Relaxed surfaces of CaLa2Si2S2 (R-3m)

Miller indices refer to the conventional cell with roughly a = 4.1 Å, c = 67.3 Å. A slab's termination, or an adsorbate's site, needn't be the most stable one. Unless it was free, the lattice is the bulk crystal's, which may come from another functional.

A (0 1 -1 14) slab (8 Ca, 16 La, 16 S and 16 Si atoms), relaxed in r2SCAN:
56
Lattice="4.1075 0 0 0 27.8745 0 0 0 25.1149" pbc="T T F"
Si 0 3.377 7.814
Si 2.054 21.302 7.914
La 2.054 5.569 8.196
S 0 7.743 8.236
La 0 23.528 8.222
S 2.054 25.677 8.171
S 0 11.735 8.311
S 0 15.746 8.316
Si 2.054 2.361 8.426
Ca 2.054 9.767 8.397
Ca 2.054 13.756 8.421
La 0 0.028 8.465
Si 0 20.283 8.503
La 2.054 17.958 8.569
Si 2.054 1.135 10.589
Si 0 19.114 10.697
La 0 3.405 10.964
S 2.054 5.66 11.076
Ca 0 7.667 11.104
La 2.054 21.399 11.06
S 0 23.61 11.06
S 2.054 9.674 11.169
Ca 0 11.704 11.16
S 2.054 13.68 11.177
La 2.054 25.848 11.239
La 0 15.94 11.351
Si 0 0.317 11.5
Si 2.054 18.288 11.599
Si 0 26.869 13.516
Si 2.054 16.965 13.615
La 2.054 1.342 13.764
S 0 3.602 13.937
S 0 7.608 13.946
La 0 19.309 13.876
Ca 2.054 5.579 13.955
Ca 2.054 9.615 14.011
S 0 11.623 14.038
S 2.054 21.547 14.055
La 0 23.757 14.055
La 2.054 13.877 14.15
Si 2.054 26.042 14.418
Si 0 16.147 14.526
La 0 27.198 16.545
La 2.054 17.255 16.65
Si 2.054 24.874 16.612
Ca 0 3.527 16.694
Ca 0 7.515 16.718
Si 0 14.921 16.689
S 2.054 1.536 16.799
S 2.054 5.548 16.804
S 2.054 9.539 16.879
La 0 11.713 16.919
S 0 19.48 16.944
La 2.054 21.629 16.893
Si 0 23.855 17.2
Si 2.054 13.905 17.301

A (0 1 -1 11) slab (8 Ca, 16 La, 16 S and 16 Si atoms), relaxed in r2SCAN with the first 22 atoms held:
56
Lattice="4.1075 0 0 2.0538 25.9141 0 0 0 26.9837" pbc="T T F"
Ca 4.108 1.525 11.182
S 4.108 25.443 11.391
Ca 2.054 23.446 11.601
S 4.108 21.46 11.816
Si 4.108 16.873 11.888
La 2.054 19.23 11.889
La 4.108 13.796 12.84
Si 2.054 16.157 12.844
S 2.054 11.591 12.928
Si 2.054 7.024 13.013
La 4.108 9.386 13.016
S 4.108 1.721 14.041
La 2.054 3.952 13.968
Si 4.108 6.308 13.968
Ca 4.108 25.649 14.256
S 2.054 23.653 14.465
Ca 4.108 21.656 14.674
S 2.054 19.67 14.89
Si 2.054 15.083 14.962
La 4.108 17.439 14.963
La 2.054 12.005 15.914
Si 4.108 14.367 15.918
S 4.108 5.217 7.935
La 2.054 7.465 7.942
Si 4.108 9.736 7.884
Ca 2.054 3.252 8.238
S 4.108 1.237 8.333
Ca 4.108 25.215 8.643
S 2.054 23.179 8.731
Si 2.054 18.805 8.802
La 4.108 21.032 8.936
Si 4.108 17.88 9.567
La 2.054 11.196 9.789
S 4.108 13.408 9.834
La 2.054 15.557 9.849
Si 4.108 8.857 9.986
La 4.108 5.694 10.938
Si 2.054 8.06 10.892
S 2.054 3.473 10.99
S 4.108 9.844 16.047
Si 4.108 5.266 16.092
La 2.054 7.635 16.061
Si 2.054 4.467 17.003
S 4.108 25.822 17.093
La 4.108 2.12 17.177
Ca 2.054 23.87 17.226
S 4.108 21.894 17.512
Ca 2.054 19.92 17.641
La 2.054 15.73 17.95
S 4.108 17.931 17.964
Si 4.108 13.414 18.254
La 4.108 10.214 18.888
La 4.108 5.832 19.042
Si 2.054 12.475 19.005
Si 2.054 3.573 19.098
S 2.054 8.096 19.121

A (01-18) slab (8 Ca, 16 La, 16 S and 16 Si atoms), relaxed in r2SCAN:
56
Lattice="4.1075 0 0 0 24.3187 0 0 0 28.6189" pbc="T T F"
Si 0 9.312 7.949
La 2.054 7.078 8.309
S 0 4.888 8.612
Si 0 17.645 8.729
La 2.054 15.401 9.034
Ca 2.054 2.975 9.166
S 0 13.237 9.328
S 0 1.05 9.516
La 2.054 11.031 9.608
Ca 2.054 23.465 10.01
Si 0 8.743 10.159
S 0 21.531 10.289
La 2.054 19.33 10.445
Si 0 17.03 10.922
Si 2.054 8.048 11.164
La 0 5.72 11.528
S 2.054 3.537 11.881
Si 2.054 16.301 11.911
La 0 13.948 12.247
Ca 0 1.604 12.32
S 2.054 11.769 12.578
S 2.054 23.992 12.751
La 0 9.655 13.111
Ca 0 22.006 13.072
Si 2.054 7.324 13.42
S 2.054 20.042 13.458
La 0 17.889 13.871
Si 2.054 15.544 14.152
Si 0 6.729 14.467
La 2.054 4.385 14.748
S 0 2.232 15.161
Si 0 14.95 15.199
Ca 2.054 0.268 15.546
La 2.054 12.619 15.508
S 0 22.6 15.868
S 0 10.505 16.041
Ca 2.054 20.67 16.299
La 2.054 8.325 16.372
Si 0 5.973 16.708
S 0 18.737 16.738
La 2.054 16.554 17.091
Si 0 14.226 17.455
Si 2.054 5.244 17.696
La 0 2.944 18.174
S 2.054 0.743 18.33
Si 2.054 13.53 18.46
Ca 0 23.128 18.609
La 0 11.243 19.011
S 2.054 21.224 19.103
S 2.054 9.037 19.291
Ca 0 19.299 19.452
La 0 6.873 19.585
Si 2.054 4.629 19.89
S 2.054 17.386 20.007
La 0 15.196 20.31
Si 2.054 12.962 20.67

A (01-15) slab (12 Ca, 24 La, 24 S and 24 Si atoms), relaxed in r2SCAN:
84
Lattice="8.215 0 0 2.0538 23.1639 0 0 0 25.9562" pbc="T T F"
S 6.166 9.059 7.982
Si 2.057 1.523 8.265
Si 6.158 1.535 8.265
Ca 4.313 7.356 8.733
Si 4.116 16.424 8.681
Si 8.206 16.423 8.682
Ca 8.014 7.358 8.757
La 6.163 22.534 8.846
La 2.052 22.537 8.852
S 2.057 5.72 9.148
S 6.16 5.488 9.349
La 2.054 14.287 9.277
La 6.16 14.272 9.29
S 4.108 20.454 9.457
S 8.214 20.455 9.459
La 4.088 3.423 9.729
La 8.235 3.415 9.702
S 4.062 12.187 9.942
S 8.257 12.192 9.936
La 2.054 18.342 10.088
La 6.161 18.343 10.094
Ca 6.168 10.3 10.398
Si 2.052 1.249 10.531
Si 6.162 1.262 10.529
Ca 2.042 10.429 10.804
Si 4.108 16.179 10.953
Si 8.214 16.181 10.954
S 4.068 8.448 11.286
S 8.252 8.447 11.302
Si 4.109 0.668 11.592
Si 8.213 0.667 11.59
Ca 2.067 6.514 11.906
Ca 6.142 6.505 11.989
Si 2.054 15.6 12.016
Si 6.161 15.605 12.014
La 4.106 21.55 12.243
La 8.217 21.551 12.244
S 8.222 4.607 12.532
S 4.099 4.624 12.598
La 4.123 13.333 12.677
La 8.199 13.334 12.676
S 2.054 19.522 12.978
S 6.161 19.522 12.978
La 2.069 2.546 13.28
La 6.146 2.548 13.279
S 2.047 11.273 13.424
S 6.17 11.256 13.358
La 4.106 17.494 13.712
La 8.217 17.494 13.713
Si 4.108 0.275 13.942
Si 8.215 0.281 13.941
Ca 4.127 9.375 13.967
Ca 8.202 9.366 14.051
Si 2.056 15.213 14.366
Si 6.16 15.212 14.364
S 2.016 7.433 14.654
S 6.201 7.432 14.671
Si 4.108 22.863 15.002
Si 8.215 22.865 15.003
Ca 8.227 5.451 15.152
Si 4.106 14.618 15.427
Si 8.217 14.632 15.425
Ca 4.101 5.58 15.558
La 2.054 20.702 15.869
La 6.162 20.701 15.862
S 2.011 3.688 16.02
S 6.207 3.694 16.014
La 6.181 12.458 16.228
La 2.034 12.465 16.254
S 4.108 18.589 16.497
S 8.214 18.59 16.5
S 4.109 10.393 16.607
La 4.109 1.608 16.667
La 8.215 1.593 16.679
S 8.212 10.161 16.808
La 2.056 16.507 17.104
La 6.159 16.511 17.11
Ca 2.254 8.522 17.199
Ca 5.956 8.525 17.224
Si 4.117 22.621 17.274
Si 8.206 22.62 17.275
Si 4.111 14.345 17.691
Si 8.211 14.357 17.691
S 4.103 6.821 17.974
